Relaxed point defects in Y6PtCl10 (P-1)

Each is one defect in a periodic cell, named by the atoms that it adds and removes. Nearby atoms may have rearranged, and its site needn't be the most stable one. Unless it was free, the lattice is the bulk crystal's, which may come from another functional.

One Y vacancy (Cl30Pt3Y17, charge -3), loosely relaxed in r2SCAN+rVV10:
50
Lattice="-3.6799 4.8163 7.941 5.9559 -3.5407 7.9308 11.363 8.3531 -0.0106" pbc="T T T"
Pt 11.353 8.343 0.036
Y 2.053 0.549 1.652
Y 10.328 7.034 2.18
Cl 4.58 0.986 2.904
Cl 8.903 9.336 2.943
Cl 5.471 7.398 3.649
Cl 12.572 7.369 3.637
Cl 8.823 5.875 4.116
Cl 5.767 3.824 5.032
Cl -1.242 3.841 5.059
Cl 9.195 1.836 5.641
Cl 2.268 1.836 5.658
Y 4.42 6.115 5.865
Y 8.37 4.356 6.236
Y 1.247 4.195 6.359
Cl 5.829 0.153 6.614
Cl 3.173 8.479 6.608
Cl 10.076 8.615 6.564
Y 11.42 2.608 6.962
Y 4.448 2.531 7.065
Y 8.692 10.839 7.082
Cl -0.17 6.537 7.316
Cl 6.795 6.572 7.28
Cl 13.918 6.59 7.376
Pt 3.32 4.805 7.926
Pt 10.296 4.765 7.963
Cl 6.803 3.09 8.525
Cl 13.847 3.046 8.593
Cl -0.167 3.089 8.582
Y 9.345 7.114 8.682
Y 4.837 -1.29 8.847
Y 2.249 7.115 8.787
Cl 10.479 1.102 9.249
Cl 3.531 1.153 9.316
Cl 7.723 9.424 9.275
Y 12.4 5.407 9.409
Y 5.428 5.397 9.473
Y 9.22 3.519 9.947
Y 2.231 3.504 9.972
Cl 11.562 7.893 9.992
Cl 7.085 -0.529 10.177
Cl 4.409 7.753 10.207
Cl 7.837 5.799 10.775
Cl 4.445 3.858 11.595
Cl 1.167 2.233 12.231
Cl 8.101 2.244 12.237
Cl 9.312 8.269 12.916
Cl 12.493 6.708 13.602
Y 3.35 2.565 13.875
Y 11.46 9.103 14.357

One Y vacancy (Cl30Pt3Y17, charge -2, atomic moments summing to 0.6 μB), loosely relaxed in r2SCAN+rVV10:
50
Lattice="-3.6799 4.8163 7.941 5.9559 -3.5407 7.9308 11.363 8.3531 -0.0106" pbc="T T T"
Pt 11.367 8.337 0.04
Y 2.068 0.536 1.659
Y 10.341 7.037 2.178
Cl 4.585 0.978 2.911
Cl 8.912 9.332 2.953
Cl 5.451 7.432 3.638
Cl 12.572 7.355 3.636
Cl 8.834 5.889 4.144
Cl 5.766 3.815 5.035
Cl -1.231 3.839 5.062
Cl 9.226 1.87 5.601
Cl 2.251 1.831 5.661
Y 4.418 6.113 5.877
Y 8.342 4.353 6.196
Y 1.25 4.197 6.359
Cl 5.825 0.151 6.621
Cl 3.158 8.474 6.611
Cl 10.05 8.562 6.582
Y 11.447 2.591 6.944
Y 4.419 2.519 7.06
Y 8.702 10.839 7.067
Cl -0.165 6.528 7.318
Cl 6.797 6.562 7.282
Cl 13.882 6.565 7.41
Pt 3.325 4.807 7.932
Pt 10.293 4.774 7.964
Cl 6.838 3.1 8.487
Cl -0.166 3.073 8.568
Cl 13.829 3.06 8.593
Y 9.303 7.151 8.71
Y 4.859 -1.29 8.848
Y 2.239 7.101 8.801
Cl 10.462 1.131 9.187
Cl 3.543 1.148 9.318
Cl 7.712 9.424 9.271
Y 5.42 5.392 9.491
Y 12.426 5.42 9.455
Y 9.226 3.527 9.928
Y 2.227 3.493 9.97
Cl 11.532 7.879 10.007
Cl 7.092 -0.551 10.187
Cl 4.408 7.756 10.199
Cl 7.864 5.796 10.766
Cl 4.442 3.856 11.594
Cl 1.172 2.228 12.232
Cl 8.136 2.232 12.219
Cl 9.27 8.36 12.943
Cl 12.487 6.709 13.595
Y 3.358 2.565 13.877
Y 11.488 9.105 14.355

One Pt vacancy (Cl30Pt2Y18, charge +2), relaxed in r2SCAN+rVV10:
50
Lattice="-3.6799 4.8163 7.941 5.9559 -3.5407 7.9308 11.363 8.3531 -0.0106" pbc="T T T"
Y 2.208 0.788 1.736
Y 10.264 7.054 1.836
Cl 4.628 0.883 2.964
Cl 12.371 7.546 3.536
Cl 5.456 7.429 3.642
Cl 9.244 5.865 4.189
Cl 5.753 3.871 5.019
Cl -1.381 3.867 5.244
Cl 2.235 1.844 5.605
Cl 9.171 1.889 5.628
Cl 6.775 10.236 5.56
Y 4.399 6.126 5.935
Y 11.382 6.275 5.867
Y 8.238 4.302 6.264
Y 1.234 4.197 6.356
Cl 5.785 0.08 6.479
Cl 3.213 8.511 6.677
Cl 10.085 8.642 6.661
Y 4.41 2.483 7.032
Y 11.359 2.537 6.967
Cl 13.948 6.438 7.202
Y 8.658 11.02 7.269
Cl -0.174 6.539 7.386
Cl 6.8 6.558 7.358
Pt 10.332 4.867 7.884
Pt 3.309 4.762 7.974
Cl 6.838 3.065 8.497
Cl 13.813 3.09 8.467
Y 4.984 -1.391 8.585
Cl -0.31 3.192 8.654
Y 9.228 7.145 8.825
Y 2.276 7.091 8.89
Cl 3.557 0.986 9.197
Cl 10.422 1.116 9.179
Cl 7.848 9.546 9.37
Y 12.408 5.431 9.502
Y 5.404 5.323 9.593
Y 9.238 3.502 9.92
Y 2.256 3.353 9.988
Cl 4.464 7.734 10.231
Cl 6.864 -0.603 10.296
Cl 11.403 7.782 10.251
Cl 15.022 5.764 10.612
Cl 7.888 5.755 10.838
Cl 4.395 3.764 11.669
Cl 8.181 2.199 12.213
Cl 1.272 2.079 12.318
Cl 9.01 8.745 12.894
Y 3.376 2.576 14.02
Y 11.431 8.844 14.119

One Pt vacancy (Cl30Pt2Y18, charge -2, atomic moments summing to 2.7 μB), loosely relaxed in r2SCAN+rVV10:
50
Lattice="-3.6799 4.8163 7.941 5.9559 -3.5407 7.9308 11.363 8.3531 -0.0106" pbc="T T T"
Y 1.958 0.535 1.37
Y 10.317 7.188 1.859
Cl 1.065 2.875 2.3
Cl 4.45 0.868 2.855
Cl 8.979 9.363 2.948
Cl 12.466 7.498 3.579
Cl 5.49 7.445 3.665
Cl 9.251 5.821 4.204
Cl -1.266 3.836 5.069
Cl 5.781 3.821 5.075
Cl 9.314 1.893 5.614
Cl 2.223 1.779 5.706
Y 11.453 6.21 5.83
Y 4.382 6.087 5.929
Y 8.321 4.281 6.287
Y 1.223 4.166 6.354
Cl 5.833 0.129 6.562
Cl 3.14 8.467 6.619
Cl 10.092 8.589 6.571
Y 11.514 2.603 7.011
Y 4.392 2.456 7.107
Cl -0.188 6.526 7.227
Y 8.676 11.044 7.151
Cl 6.802 6.533 7.329
Cl 13.845 6.671 7.251
Pt 10.38 4.87 7.902
Pt 3.292 4.758 7.969
Cl -0.22 3.03 8.542
Cl 6.86 3.098 8.537
Cl 13.804 3.016 8.598
Y 4.952 -1.468 8.69
Y 2.112 7.022 8.815
Y 9.283 7.159 8.774
Cl 10.489 1.153 9.216
Cl 3.536 1.031 9.296
Cl 7.762 9.486 9.266
Y 12.519 5.456 9.462
Y 5.344 5.358 9.573
Y 9.287 3.542 9.927
Y 2.199 3.392 10.01
Cl 4.306 7.73 10.227
Cl 11.47 7.827 10.156
Cl 7.881 5.8 10.795
Cl 4.371 3.835 11.659
Cl 8.186 2.185 12.172
Cl 1.094 2.201 12.294
Cl 9.209 8.746 12.966
Cl 12.493 6.725 13.67
Y 3.27 2.466 13.975
Y 11.622 9.13 14.502

One Pt vacancy (Cl30Pt2Y18, charge -4, atomic moments summing to 2.7 μB), loosely relaxed in r2SCAN+rVV10:
50
Lattice="-3.6799 4.8163 7.941 5.9559 -3.5407 7.9308 11.363 8.3531 -0.0106" pbc="T T T"
Cl 7.858 6.329 0.676
Y 2.144 0.452 1.289
Y 10.34 7.22 1.814
Cl 1.163 2.839 2.174
Cl 4.416 0.953 3.045
Cl 8.992 9.328 3.073
Cl 12.493 7.452 3.559
Cl 5.547 7.391 3.689
Cl 9.284 5.76 4.195
Cl 5.752 3.764 5.096
Cl 9.299 1.939 5.609
Cl 1.884 1.927 5.712
Y 11.493 6.189 5.811
Y 4.288 6.031 5.888
Y 8.306 4.312 6.363
Cl 10.089 8.535 6.539
Cl 5.829 0.162 6.634
Cl 3.114 8.446 6.6
Y 0.776 4.313 6.653
Y 4.127 2.416 6.982
Y 11.505 2.574 7.023
Cl 13.853 6.834 7.093
Y 8.766 11.107 7.121
Cl 6.77 6.505 7.284
Pt 3.236 4.745 7.947
Pt 10.437 4.875 7.89
Cl 6.897 3.138 8.58
Y 4.929 -1.496 8.733
Cl -0.265 2.675 8.8
Y 2.042 6.982 8.834
Y 9.485 7.2 8.84
Cl 7.816 9.459 9.212
Cl 3.536 1.072 9.291
Cl 10.528 1.183 9.275
Y 12.8 5.347 9.304
Y 5.315 5.333 9.502
Y 2.104 3.467 10.017
Y 9.355 3.596 9.965
Cl 4.29 7.706 10.215
Cl 11.705 7.701 10.167
Cl 7.924 5.877 10.762
Cl 4.338 3.877 11.65
Cl 8.126 2.251 12.135
Cl 1.157 2.171 12.289
Cl 4.646 0.295 12.78
Cl 9.254 8.692 12.962
Cl 12.531 6.769 13.669
Y 3.332 2.431 14.012
Y 11.634 9.168 14.556
Cl 5.732 3.404 15.087

One Pt vacancy (Cl30Pt2Y18, charge +1, atomic moments summing to 2 μB), relaxed in r2SCAN+rVV10:
50
Lattice="-3.6799 4.8163 7.941 5.9559 -3.5407 7.9308 11.363 8.3531 -0.0106" pbc="T T T"
Y 1.993 0.577 1.502
Y 10.313 7.129 1.943
Cl 4.431 0.892 2.842
Cl 5.461 7.411 3.649
Cl 12.443 7.476 3.597
Cl 9.223 5.899 4.22
Cl 5.766 3.87 5.025
Cl -1.298 3.807 5.118
Cl 9.209 1.875 5.641
Cl 2.218 1.817 5.663
Cl 6.644 10.233 5.669
Y 4.407 6.138 5.932
Y 11.414 6.216 5.883
Y 1.244 4.198 6.331
Y 8.257 4.284 6.292
Cl 5.864 0.102 6.559
Cl 10.089 8.591 6.628
Cl 3.167 8.5 6.654
Y 4.407 2.495 7.028
Y 11.405 2.551 6.988
Y 8.713 10.964 7.166
Cl -0.224 6.514 7.325
Cl 13.901 6.541 7.266
Cl 6.809 6.551 7.348
Pt 10.334 4.853 7.904
Pt 3.305 4.773 7.95
Cl 6.829 3.078 8.508
Cl 13.863 3.115 8.532
Cl -0.262 3.087 8.59
Y 4.926 -1.337 8.69
Y 9.233 7.132 8.827
Y 2.235 7.076 8.868
Cl 3.55 1.037 9.228
Cl 10.473 1.128 9.202
Cl 7.774 9.524 9.296
Y 12.394 5.431 9.525
Y 5.38 5.344 9.563
Y 9.232 3.491 9.924
Y 2.226 3.412 9.973
Cl 6.995 -0.604 10.186
Cl 4.431 7.753 10.216
Cl 11.421 7.811 10.193
Cl 14.935 5.821 10.737
Cl 7.871 5.759 10.831
Cl 4.416 3.73 11.636
Cl 8.178 2.217 12.207
Cl 1.196 2.151 12.26
Cl 9.207 8.736 13.014
Y 3.328 2.499 13.913
Y 11.644 9.05 14.353

One Pt vacancy (Cl30Pt2Y18, charge -1, atomic moments summing to 3.3 μB), relaxed in r2SCAN+rVV10:
50
Lattice="-3.6799 4.8163 7.941 5.9559 -3.5407 7.9308 11.363 8.3531 -0.0106" pbc="T T T"
Y 1.986 0.52 1.407
Y 10.362 7.155 1.901
Cl 1.112 2.891 2.25
Cl 4.441 0.864 2.868
Cl 12.513 7.445 3.576
Cl 5.462 7.44 3.676
Cl 9.266 5.819 4.204
Cl -1.296 3.825 5.057
Cl 5.777 3.84 5.057
Cl 9.316 1.896 5.619
Cl 2.214 1.776 5.69
Y 4.375 6.102 5.932
Y 11.44 6.226 5.858
Y 1.214 4.164 6.338
Y 8.304 4.273 6.289
Cl 5.888 0.135 6.582
Cl 3.135 8.479 6.636
Cl 10.08 8.595 6.582
Y 11.496 2.601 7.028
Y 4.396 2.469 7.068
Y 8.675 11.041 7.157
Cl -0.214 6.517 7.256
Cl 6.795 6.532 7.326
Cl 13.87 6.6 7.308
Pt 3.286 4.747 7.949
Pt 10.359 4.877 7.908
Cl 6.841 3.099 8.529
Cl -0.23 3.026 8.551
Cl 13.854 3.108 8.592
Y 4.977 -1.413 8.694
Y 2.131 7.017 8.827
Y 9.242 7.155 8.784
Cl 10.505 1.15 9.225
Cl 3.56 1.034 9.274
Cl 7.751 9.492 9.265
Y 12.426 5.466 9.524
Y 5.334 5.36 9.57
Y 9.257 3.526 9.924
Y 2.205 3.404 10.002
Cl 4.315 7.736 10.232
Cl 11.42 7.85 10.17
Cl 7.862 5.792 10.8
Cl 14.942 5.802 10.796
Cl 4.375 3.812 11.655
Cl 8.172 2.19 12.18
Cl 1.118 2.184 12.279
Cl 9.195 8.762 12.995
Cl 12.535 6.738 13.609
Y 3.276 2.468 13.956
Y 11.655 9.109 14.442

One Pt vacancy (Cl30Pt2Y18, charge -3, atomic moments summing to 2.1 μB), relaxed in r2SCAN+rVV10:
50
Lattice="-3.6799 4.8163 7.941 5.9559 -3.5407 7.9308 11.363 8.3531 -0.0106" pbc="T T T"
Y 2.028 0.495 1.323
Y 10.339 7.201 1.848
Cl 1.122 2.872 2.203
Cl 4.435 0.894 2.89
Cl 8.979 9.351 2.964
Cl 12.528 7.46 3.553
Cl 5.48 7.444 3.678
Cl 9.256 5.8 4.193
Cl 5.76 3.81 5.076
Cl 9.321 1.891 5.626
Cl 2.128 1.828 5.716
Y 11.47 6.218 5.809
Y 4.338 6.067 5.93
Y 8.32 4.279 6.291
Y 1.056 4.203 6.436
Cl 5.831 0.122 6.582
Cl 3.16 8.475 6.622
Cl 10.106 8.581 6.553
Y 11.537 2.6 7.038
Y 4.328 2.455 7.089
Y 8.729 11.103 7.148
Cl -0.167 6.665 7.234
Cl 13.833 6.692 7.235
Cl 6.785 6.524 7.316
Pt 10.385 4.876 7.886
Pt 3.249 4.75 7.971
Cl 6.849 3.1 8.531
Cl -0.19 2.915 8.643
Cl 13.811 2.991 8.624
Y 4.928 -1.472 8.703
Y 2.105 7.028 8.825
Y 9.297 7.172 8.756
Cl 10.486 1.157 9.244
Cl 3.534 1.047 9.298
Cl 7.806 9.504 9.264
Y 12.552 5.434 9.438
Y 5.32 5.346 9.558
Y 9.287 3.557 9.924
Y 2.173 3.409 10.051
Cl 11.486 7.806 10.148
Cl 4.322 7.733 10.235
Cl 7.873 5.82 10.777
Cl 4.391 3.827 11.66
Cl 8.143 2.188 12.181
Cl 1.12 2.168 12.304
Cl 4.66 0.272 12.868
Cl 9.207 8.732 12.973
Cl 12.532 6.753 13.649
Y 3.316 2.423 14.004
Y 11.626 9.127 14.527

One Pt vacancy (Cl30Pt2Y18, charge -5, atomic moments summing to 2.1 μB), loosely relaxed in r2SCAN+rVV10:
50
Lattice="-3.6799 4.8163 7.941 5.9559 -3.5407 7.9308 11.363 8.3531 -0.0106" pbc="T T T"
Cl 7.941 6.23 0.774
Y 2.142 0.454 1.281
Y 10.357 7.215 1.832
Cl 1.165 2.84 2.191
Cl 4.398 0.952 3.067
Cl 9.015 9.327 3.075
Cl 12.524 7.45 3.561
Cl 5.522 7.356 3.74
Cl 9.321 5.752 4.202
Cl 5.735 3.724 5.108
Cl 9.372 1.962 5.63
Cl 1.815 1.916 5.714
Y 11.565 6.165 5.831
Y 4.261 5.993 5.891
Y 8.34 4.317 6.372
Cl 10.082 8.544 6.544
Cl 3.088 8.423 6.592
Cl 5.835 0.177 6.657
Y 0.725 4.3 6.691
Y 4.064 2.405 6.968
Y 11.638 2.651 7.026
Cl 13.948 6.957 7.048
Y 8.706 11.129 7.115
Cl 6.72 6.487 7.265
Pt 10.437 4.9 7.902
Pt 3.202 4.728 7.954
Cl 6.92 3.141 8.592
Y 4.934 -1.5 8.741
Cl -0.309 2.672 8.808
Y 2.001 6.977 8.829
Y 9.573 7.222 8.887
Y 12.913 5.327 9.166
Cl 7.804 9.451 9.198
Cl 3.557 1.084 9.312
Cl 10.551 1.205 9.262
Y 5.299 5.31 9.484
Y 2.074 3.463 10.025
Y 9.378 3.634 9.965
Cl 11.822 7.711 10.142
Cl 4.267 7.665 10.226
Cl 7.903 5.902 10.748
Cl 4.319 3.875 11.654
Cl 8.119 2.271 12.113
Cl 1.115 2.179 12.295
Cl 4.624 0.303 12.781
Cl 9.241 8.676 12.789
Cl 12.474 6.788 13.664
Y 3.282 2.413 14.025
Y 11.497 9.175 14.576
Cl 5.697 3.397 15.082

One Cl vacancy (Cl29Pt3Y18, charge +1), loosely relaxed in r2SCAN+rVV10:
50
Lattice="-3.6799 4.8163 7.941 5.9559 -3.5407 7.9308 11.363 8.3531 -0.0106" pbc="T T T"
Pt 0.027 0.014 0.018
Y 2.158 0.427 1.578
Y 10.244 7.033 2.052
Cl 4.553 0.945 2.917
Cl 5.489 7.369 3.641
Cl 12.491 7.354 3.641
Cl 9.153 5.827 4.291
Cl 5.766 3.862 5.004
Cl 2.222 1.897 5.536
Cl 9.181 1.824 5.67
Y 4.415 6.148 5.903
Y 11.382 6.126 5.893
Y 8.221 4.224 6.345
Y 1.253 4.246 6.359
Cl 5.817 0.169 6.637
Cl 3.177 8.517 6.619
Cl 10.182 8.527 6.617
Y 11.372 2.517 7.016
Y 4.381 2.551 7.004
Y 8.764 10.871 7.032
Cl 6.83 6.562 7.307
Cl 13.81 6.556 7.286
Cl -0.159 6.542 7.36
Pt 3.326 4.832 7.945
Pt 10.306 4.815 7.93
Cl 13.823 3.083 8.537
Cl -0.171 3.017 8.554
Cl 6.802 3.059 8.551
Y 4.747 -1.285 8.727
Y 9.242 7.113 8.841
Y 2.277 7.131 8.862
Cl 10.403 1.098 9.233
Cl 7.786 9.489 9.234
Cl 3.508 1.12 9.252
Y 5.426 5.408 9.519
Y 12.378 5.394 9.525
Y 2.259 3.489 9.971
Y 9.216 3.5 9.963
Cl 4.463 7.799 10.216
Cl 11.44 7.803 10.191
Cl 14.857 5.804 10.818
Cl 7.873 5.782 10.858
Cl 4.49 3.822 11.576
Cl 1.208 2.245 12.247
Cl 8.148 2.184 12.181
Cl 4.729 0.328 12.958
Cl 9.11 8.682 12.967
Cl 12.545 6.677 13.59
Y 3.426 2.655 13.857
Y 11.567 9.05 14.267

One Cl vacancy (Cl29Pt3Y18, charge -3, atomic moments summing to 1.2 μB), loosely relaxed in r2SCAN+rVV10:
50
Lattice="-3.6799 4.8163 7.941 5.9559 -3.5407 7.9308 11.363 8.3531 -0.0106" pbc="T T T"
Y 2.095 0.593 1.572
Y 10.237 7.049 2.044
Cl 1.076 2.951 2.279
Cl 4.579 0.95 2.881
Cl 12.473 7.437 3.662
Cl 9.123 5.848 4.255
Cl 5.762 3.866 4.782
Cl -1.201 3.79 5.067
Cl 8.985 1.901 5.609
Cl 2.395 1.843 5.67
Cl 6.618 10.212 5.664
Y 4.489 6.098 5.905
Y 11.304 6.08 5.873
Y 1.347 4.176 6.365
Cl 5.75 0.102 6.531
Y 7.906 4.265 6.593
Cl 3.19 8.536 6.634
Cl 10.22 8.525 6.646
Y 11.171 2.461 6.942
Y 4.693 2.657 7.135
Cl 6.847 6.924 7.138
Y 8.785 10.862 7.098
Cl -0.142 6.515 7.317
Cl 13.795 6.516 7.285
Pt 10.286 4.768 7.899
Pt 7.684 13.159 7.936
Pt 3.334 4.843 7.968
Cl 13.796 3.074 8.548
Cl -0.151 3.078 8.6
Y 4.863 -1.247 8.773
Y 9.114 7.003 8.812
Y 2.435 7.152 8.916
Cl 3.465 1.096 9.237
Cl 10.416 1.075 9.217
Y 5.709 5.258 9.3
Cl 7.933 9.525 9.369
Y 12.296 5.331 9.506
Y 8.908 3.488 9.834
Y 2.346 3.514 9.996
Cl 4.678 7.78 10.121
Cl 11.351 7.733 10.209
Cl 14.838 5.824 10.796
Cl 7.87 5.866 11.041
Cl 4.5 3.842 11.634
Cl 11.314 3.871 11.559
Cl 1.179 2.182 12.215
Cl 8.146 2.234 12.242
Cl 9.073 8.649 12.982
Y 3.416 2.569 13.839
Y 11.548 9.031 14.297

One Cl vacancy (Cl29Pt3Y18, charge -2, atomic moments summing to 0.6 μB), loosely relaxed in r2SCAN+rVV10:
50
Lattice="-3.6799 4.8163 7.941 5.9559 -3.5407 7.9308 11.363 8.3531 -0.0106" pbc="T T T"
Pt 0.004 0.005 0.012
Y 2.099 0.593 1.587
Y 10.233 7.057 2.033
Cl 4.58 0.944 2.888
Cl 12.447 7.44 3.67
Cl 9.09 5.903 4.278
Cl 5.734 3.87 4.754
Cl -1.203 3.793 5.064
Cl 2.386 1.842 5.665
Cl 8.993 1.836 5.699
Cl 6.605 10.19 5.677
Y 4.485 6.097 5.916
Y 11.314 6.082 5.873
Y 1.332 4.171 6.366
Y 7.97 4.248 6.426
Cl 5.775 0.108 6.55
Cl 3.172 8.531 6.635
Cl 10.24 8.54 6.64
Y 11.215 2.475 6.97
Y 4.667 2.64 7.096
Y 8.771 10.876 7.09
Cl 6.886 6.847 7.218
Cl -0.142 6.518 7.329
Cl 13.784 6.505 7.274
Pt 10.225 4.782 7.905
Pt 3.341 4.824 7.966
Cl 13.778 3.071 8.539
Cl -0.164 3.073 8.596
Y 4.864 -1.236 8.783
Y 9.204 7.092 8.811
Y 2.412 7.133 8.909
Cl 3.47 1.107 9.22
Cl 10.396 1.095 9.23
Y 5.664 5.221 9.337
Cl 7.919 9.534 9.369
Y 12.307 5.329 9.48
Y 8.955 3.465 9.881
Y 2.319 3.498 9.993
Cl 7.036 -0.58 10.203
Cl 4.657 7.733 10.165
Cl 11.412 7.749 10.202
Cl 14.818 5.821 10.785
Cl 7.893 5.895 10.932
Cl 4.489 3.844 11.617
Cl 11.297 3.907 11.568
Cl 1.178 2.192 12.221
Cl 8.152 2.232 12.255
Cl 9.067 8.646 12.989
Y 3.422 2.572 13.838
Y 11.565 9.031 14.289

One Cl vacancy (Cl29Pt3Y18, charge -4, atomic moments summing to 0.6 μB), loosely relaxed in r2SCAN+rVV10:
50
Lattice="-3.6799 4.8163 7.941 5.9559 -3.5407 7.9308 11.363 8.3531 -0.0106" pbc="T T T"
Y 2.106 0.602 1.558
Y 10.242 7.055 2.053
Cl 4.558 0.964 2.898
Cl 5.391 7.404 3.643
Cl 12.493 7.453 3.66
Cl 9.127 5.868 4.251
Cl 5.779 3.817 4.732
Cl -1.226 3.777 5.051
Cl 8.924 1.896 5.628
Cl 2.361 1.834 5.679
Cl 6.628 10.217 5.659
Y 4.544 6.045 5.922
Y 11.31 6.076 5.864
Y 1.338 4.183 6.347
Cl 5.73 0.104 6.525
Y 7.861 4.294 6.623
Cl 3.203 8.542 6.647
Cl 10.237 8.526 6.645
Y 11.138 2.444 6.903
Y 4.689 2.692 7.128
Cl 6.87 6.955 7.126
Y 8.796 10.855 7.113
Cl -0.166 6.525 7.296
Cl 13.8 6.526 7.282
Pt 10.327 4.76 7.887
Pt 7.685 13.158 7.941
Pt 3.277 4.85 7.986
Cl -0.164 3.073 8.611
Cl 13.812 3.066 8.57
Y 4.85 -1.244 8.766
Y 9.083 6.977 8.811
Y 2.469 7.17 8.94
Cl 10.398 1.065 9.195
Y 5.759 5.251 9.206
Cl 3.453 1.094 9.256
Cl 7.958 9.537 9.401
Y 12.303 5.335 9.519
Y 8.932 3.509 9.842
Y 2.338 3.527 10.015
Cl 4.733 7.793 10.092
Cl 7.023 -0.59 10.207
Cl 11.353 7.735 10.206
Cl 14.856 5.837 10.816
Cl 7.847 5.854 11.068
Cl 4.493 3.816 11.647
Cl 1.139 2.18 12.227
Cl 8.164 2.223 12.233
Cl 9.085 8.644 12.968
Y 3.399 2.559 13.828
Y 11.539 9.021 14.318

One interstitial Y atom (Cl30Pt3Y19, charge +3), loosely relaxed in r2SCAN+rVV10:
52
Lattice="-3.6799 4.8163 7.941 5.9559 -3.5407 7.9308 11.363 8.3531 -0.0106" pbc="T T T"
Y 2.11 0.632 1.615
Y 10.285 6.971 2.027
Cl 4.531 1.042 2.924
Cl 5.481 7.349 3.622
Cl 12.486 7.406 3.614
Cl 9.193 5.834 4.282
Cl 5.761 3.899 4.995
Cl 9.161 1.824 5.623
Cl 2.212 1.814 5.753
Y 11.443 6.141 5.87
Y 4.425 6.169 5.903
Y 1.253 4.221 6.337
Y 8.224 4.217 6.286
Cl 5.716 0.144 6.507
Cl 3.233 8.532 6.644
Cl 10.159 8.486 6.606
Y 11.35 2.485 6.965
Y 4.439 2.584 6.99
Y 8.829 10.846 7.175
Cl -0.145 6.536 7.324
Cl 6.839 6.564 7.316
Cl 13.831 6.558 7.337
Pt -3.673 4.812 7.939
Pt 3.32 4.828 7.949
Pt 10.324 4.785 7.903
Cl 6.789 3.069 8.526
Cl 13.827 2.986 8.561
Cl -0.174 3.09 8.583
Y 4.917 -1.202 8.739
Y 9.179 7.034 8.774
Y 2.29 7.15 8.862
Cl 10.416 1.095 9.191
Cl 7.894 9.459 9.322
Cl 3.445 1.123 9.397
Y 12.43 5.244 9.473
Y 5.422 5.424 9.566
Y 9.195 3.431 9.95
Y 2.199 3.613 10.023
Cl 11.523 7.799 10.101
Cl 7.015 -0.565 10.223
Cl 4.477 7.817 10.21
Cl 7.903 5.74 10.837
Cl 14.897 5.873 10.857
Cl 4.457 3.801 11.583
Y 13.701 8.235 11.567
Cl 1.051 2.234 12.199
Cl 8.141 2.282 12.257
Cl 4.723 0.276 12.891
Cl 9.115 8.652 12.935
Cl 12.597 6.658 13.458
Y 3.431 2.664 13.884
Y 11.475 9.047 14.373

One interstitial Y atom (Cl30Pt3Y19, charge +1, atomic moments summing to 1.2 μB), loosely relaxed in r2SCAN+rVV10:
52
Lattice="-3.6799 4.8163 7.941 5.9559 -3.5407 7.9308 11.363 8.3531 -0.0106" pbc="T T T"
Y 2.112 0.625 1.588
Y 10.285 7.056 2.019
Cl 1.199 2.999 2.364
Cl 4.547 1.005 2.922
Cl 5.512 7.375 3.643
Cl 12.543 7.37 3.604
Cl 9.209 5.883 4.298
Cl 5.803 3.922 5.013
Cl 2.194 1.741 5.642
Cl 9.227 1.889 5.643
Y 4.428 6.182 5.912
Y 11.474 6.187 5.894
Y 1.268 4.306 6.311
Y 8.275 4.285 6.322
Cl 10.15 8.595 6.53
Cl 5.799 0.197 6.639
Cl 3.231 8.563 6.655
Y 4.468 2.611 7.034
Y 11.414 2.564 7.008
Y 8.681 10.932 6.963
Cl -0.152 6.579 7.309
Cl 6.837 6.594 7.326
Cl 13.928 6.668 7.358
Pt 5.976 -3.5 7.932
Y 1.162 0.683 7.94
Pt 3.32 4.854 7.939
Pt 10.359 4.859 7.925
Cl -0.251 3.045 8.502
Cl 6.839 3.121 8.54
Cl 13.826 3.129 8.552
Y 9.212 7.101 8.831
Y 4.997 -1.221 8.897
Y 2.257 7.148 8.851
Cl 10.438 1.149 9.202
Cl 7.884 9.516 9.226
Cl 3.539 1.12 9.338
Y 5.403 5.432 9.544
Y 12.411 5.404 9.551
Y 2.203 3.524 9.967
Y 9.249 3.532 9.95
Cl 4.445 7.828 10.212
Cl 11.488 7.97 10.222
Cl 14.893 5.827 10.842
Cl 7.875 5.791 10.854
Cl 4.464 3.834 11.568
Cl 8.167 2.336 12.218
Cl 1.131 2.344 12.26
Cl 9.129 8.708 12.94
Cl 4.741 0.345 12.951
Cl 12.475 6.709 13.504
Y 3.391 2.655 13.843
Y 11.565 9.087 14.275

One interstitial Y atom (Cl30Pt3Y19, charge +2, atomic moments summing to 0.7 μB), loosely relaxed in r2SCAN+rVV10:
52
Lattice="-3.6799 4.8163 7.941 5.9559 -3.5407 7.9308 11.363 8.3531 -0.0106" pbc="T T T"
Y 2.1 0.643 1.618
Y 10.268 6.98 1.989
Cl 4.54 1.059 2.908
Cl 5.483 7.361 3.601
Cl 12.451 7.432 3.612
Cl 9.185 5.839 4.269
Cl 5.758 3.879 4.999
Cl 9.151 1.806 5.619
Cl 6.704 10.033 5.681
Cl 2.198 1.825 5.754
Y 11.437 6.122 5.857
Y 4.425 6.167 5.89
Y 1.262 4.249 6.348
Y 8.224 4.214 6.284
Cl 5.721 0.162 6.552
Cl 3.245 8.545 6.615
Cl 10.2 8.492 6.622
Y 11.35 2.472 6.95
Y 4.418 2.577 7.014
Y 8.86 10.846 7.193
Cl 13.828 6.548 7.293
Cl -0.144 6.555 7.334
Cl 6.846 6.561 7.297
Pt -3.651 4.816 7.926
Pt 10.321 4.777 7.883
Pt 3.33 4.853 7.94
Cl 13.826 2.963 8.534
Cl 6.794 3.064 8.525
Cl -0.161 3.113 8.597
Y 4.876 -1.238 8.743
Y 9.186 7.035 8.763
Y 2.305 7.178 8.855
Cl 10.395 1.095 9.182
Cl 7.898 9.459 9.337
Cl 3.375 1.089 9.443
Y 12.442 5.224 9.418
Y 5.432 5.427 9.537
Y 9.2 3.447 9.933
Y 2.225 3.62 10.003
Cl 11.501 7.741 10.138
Cl 6.986 -0.556 10.209
Cl 4.493 7.827 10.215
Cl 7.906 5.751 10.835
Cl 14.85 5.872 10.858
Cl 4.478 3.81 11.574
Y 13.578 8.233 11.75
Cl 8.145 2.276 12.232
Cl 1.103 2.381 12.23
Cl 4.729 0.284 12.891
Cl 9.107 8.645 12.913
Y 3.443 2.7 13.895
Y 11.536 9.001 14.264
